Relaxed structures: R-3c Al2O3(01-12) on Pna21 CdP2(010)

2 cells of Al2O3(01-12) on 1 of CdP2(010), with [01-1-1] along [001]; the film is strained by +4.4% and +1.1% in the plane and −1.6% along its normal. The learned potential PET-MAD placed the film on the substrate, for up to three pairs of terminations. DFT then relaxed up to 6 Å on each side of the interface, with the rest of the substrate held and the rest of the film rigid, and the same atoms of each slab alone.

The interface (40 Al, 14 Cd, 60 O and 28 P atoms), relaxed in r2SCAN+rVV10:
142
Lattice="5.1701 0 0 0 9.9192 0 0 0 50.4" pbc="T T F"
Cd 5.036 1.208 6.928
P 3.156 9.587 7.35
P 1.864 1.167 8.41
P 4.423 8.567 8.809
Cd 2.388 3.349 9.576
P 0.7 9.915 9.853
P 0.666 5.179 9.971
Cd 2.645 8.373 10.681
P 4.42 3.811 11.022
P 1.766 6.155 11.577
Cd 5.155 1.514 11.83
P 3.342 4.927 12.538
P 3.357 9.857 12.752
Cd 0.003 6.48 13.437
P 1.79 1.186 13.66
P 4.375 8.733 14.295
Cd 2.588 3.439 14.519
P 0.772 0.062 15.204
P 0.772 5.022 15.453
Cd 2.588 8.398 16.138
P 4.375 3.774 16.361
P 1.79 6.145 16.996
Cd 0.003 1.521 17.22
P 3.357 4.897 17.905
P 3.357 9.857 18.154
Cd 0.003 6.48 18.839
P 1.79 1.186 19.063
P 4.375 8.733 19.698
Cd 2.588 3.439 19.921
P 0.763 0.069 20.611
P 0.744 5.005 20.853
Cd 2.558 8.386 21.496
P 4.335 3.76 21.793
P 1.838 6.098 22.382
Cd 0.053 1.54 22.65
P 3.248 4.718 23.43
P 3.309 9.902 23.457
Cd 4.933 6.601 23.767
P 1.875 1.339 24.456
P 4.3 8.725 24.981
P 0.782 0.066 25.779
Cd 2.084 7.907 26.152
O 2.991 6.415 27.799
O 0.472 7.202 27.819
O 2.978 1.43 27.859
O 0.375 2.388 27.88
Al 1.216 0.806 28.042
Al 3.853 2.939 28.256
Al 1.299 5.655 28.317
Al 3.961 7.939 28.261
O 2.405 4.096 28.724
O 2.462 8.969 28.74
O 4.986 4.638 28.76
O 4.995 9.514 28.759
Al 3.497 0.582 29.455
Al 0.961 3.063 29.498
Al 3.576 5.565 29.506
Al 1.027 8.093 29.502
O 1.651 1.331 29.909
O 4.319 7.26 29.932
O 4.237 2.333 29.958
O 1.732 6.338 29.954
O 0.889 3.841 31.191
O 3.469 4.805 31.2
O 0.887 8.796 31.203
O 3.461 9.759 31.187
Al 1.617 0.605 31.578
Al 4.199 3.08 31.599
Al 1.629 5.557 31.601
Al 4.214 8.051 31.586
O 0.185 1.571 32.281
O 2.766 2.114 32.279
O 0.194 6.525 32.279
O 2.781 7.077 32.276
Al 3.924 0.597 32.939
Al 1.339 3.088 32.94
Al 3.924 5.556 32.939
Al 1.339 8.048 32.94
O 4.668 3.832 33.3
O 2.084 4.811 33.299
O 4.668 8.791 33.3
O 2.084 9.771 33.299
O 3.825 1.353 34.63
O 1.243 2.332 34.629
O 3.825 6.313 34.63
O 1.243 7.291 34.629
Al 1.989 0.607 34.989
Al 4.572 3.076 34.99
Al 1.989 5.567 34.989
Al 4.572 8.036 34.99
O 3.134 4.045 35.672
O 0.547 4.599 35.671
O 3.134 9.004 35.672
O 0.547 9.559 35.671
Al 4.281 0.608 36.355
Al 1.695 3.076 36.354
Al 4.281 5.568 36.355
Al 1.695 8.036 36.354
O 2.439 1.352 36.715
O 5.025 2.331 36.714
O 2.439 6.312 36.715
O 5.025 7.291 36.714
O 1.596 3.833 38.045
O 4.185 4.811 38.044
O 1.596 8.793 38.045
O 4.185 9.771 38.044
Al 2.343 0.597 38.405
Al 4.931 3.087 38.405
Al 2.343 5.556 38.405
Al 4.931 8.047 38.405
O 0.906 1.565 39.088
O 3.488 2.12 39.086
O 0.906 6.524 39.088
O 3.488 7.079 39.086
Al 4.638 0.6 39.764
Al 2.053 3.084 39.764
Al 4.638 5.559 39.764
Al 2.053 8.044 39.764
O 0.208 3.843 40.164
O 2.793 4.801 40.163
O 0.208 8.802 40.164
O 2.793 9.761 40.163
O 4.58 1.366 41.407
O 1.996 2.318 41.407
O 4.58 6.326 41.407
O 1.996 7.278 41.407
Al 2.698 0.578 41.882
Al 0.114 3.106 41.882
Al 2.698 5.538 41.882
Al 0.114 8.066 41.882
O 3.841 4.055 42.645
O 1.256 4.588 42.643
O 3.841 9.014 42.645
O 1.256 9.548 42.643
Al 4.975 0.767 43.101
Al 2.391 2.916 43.101
Al 4.975 5.727 43.101
Al 2.391 7.876 43.101
O 3.285 1.408 43.505
O 0.7 2.276 43.505
O 3.285 6.367 43.505
O 0.7 7.236 43.505

The strained slab of R-3c Al2O3(01-12) alone (40 Al and 60 O atoms), relaxed in r2SCAN+rVV10:
100
Lattice="5.1701 0 0 0 9.9192 0 0 0 28.8" pbc="T T F"
O 2.964 1.397 6.577
O 0.378 2.262 6.577
O 2.963 6.356 6.577
O 0.378 7.221 6.577
Al 1.273 0.754 6.978
Al 3.857 2.905 6.978
Al 1.272 5.713 6.978
Al 3.857 7.865 6.978
O 2.406 4.043 7.439
O 4.991 4.576 7.439
O 2.406 9.002 7.439
O 4.991 9.535 7.439
Al 3.546 0.567 8.195
Al 0.961 3.092 8.195
Al 3.546 5.527 8.195
Al 0.961 8.052 8.195
O 1.662 1.351 8.673
O 4.247 2.308 8.673
O 1.662 6.311 8.673
O 4.247 7.267 8.673
O 0.869 3.829 9.909
O 3.454 4.79 9.909
O 0.869 8.789 9.909
O 3.454 9.749 9.909
Al 1.606 0.589 10.317
Al 4.191 3.071 10.317
Al 1.606 5.548 10.317
Al 4.191 8.03 10.317
O 0.173 1.557 11.004
O 2.758 2.103 11.004
O 0.173 6.516 11.004
O 2.758 7.062 11.004
Al 3.908 0.584 11.66
Al 1.324 3.076 11.661
Al 3.908 5.544 11.66
Al 1.324 8.035 11.661
O 4.652 3.82 12.021
O 2.068 4.799 12.02
O 4.652 8.779 12.021
O 2.068 9.758 12.02
O 3.81 1.341 13.351
O 1.228 2.319 13.35
O 3.81 6.301 13.351
O 1.228 7.279 13.35
Al 1.974 0.595 13.71
Al 4.556 3.064 13.711
Al 1.974 5.555 13.71
Al 4.556 8.024 13.711
O 3.119 4.032 14.393
O 0.532 4.587 14.392
O 3.119 8.992 14.393
O 0.532 9.547 14.392
Al 4.265 0.596 15.076
Al 1.68 3.064 15.075
Al 4.265 5.556 15.076
Al 1.68 8.024 15.075
O 2.423 1.34 15.436
O 5.01 2.319 15.435
O 2.423 6.299 15.436
O 5.01 7.279 15.435
O 1.581 3.821 16.766
O 4.169 4.799 16.765
O 1.581 8.78 16.766
O 4.169 9.758 16.765
Al 2.328 0.584 17.126
Al 4.915 3.075 17.125
Al 2.328 5.544 17.126
Al 4.915 8.034 17.125
O 0.89 1.553 17.809
O 3.473 2.107 17.807
O 0.89 6.512 17.809
O 3.473 7.067 17.807
Al 4.622 0.588 18.485
Al 2.037 3.072 18.485
Al 4.622 5.547 18.485
Al 2.037 8.031 18.485
O 0.192 3.83 18.885
O 2.777 4.789 18.884
O 0.192 8.79 18.885
O 2.777 9.748 18.884
O 4.564 1.354 20.128
O 1.98 2.306 20.128
O 4.564 6.313 20.128
O 1.98 7.265 20.128
Al 2.683 0.566 20.602
Al 0.098 3.094 20.603
Al 2.683 5.525 20.602
Al 0.098 8.053 20.603
O 3.825 4.042 21.365
O 1.24 4.576 21.364
O 3.825 9.002 21.365
O 1.24 9.536 21.364
Al 4.96 0.755 21.822
Al 2.375 2.904 21.822
Al 4.96 5.715 21.822
Al 2.375 7.863 21.822
O 3.27 1.395 22.226
O 0.685 2.264 22.226
O 3.27 6.355 22.226
O 0.685 7.223 22.226
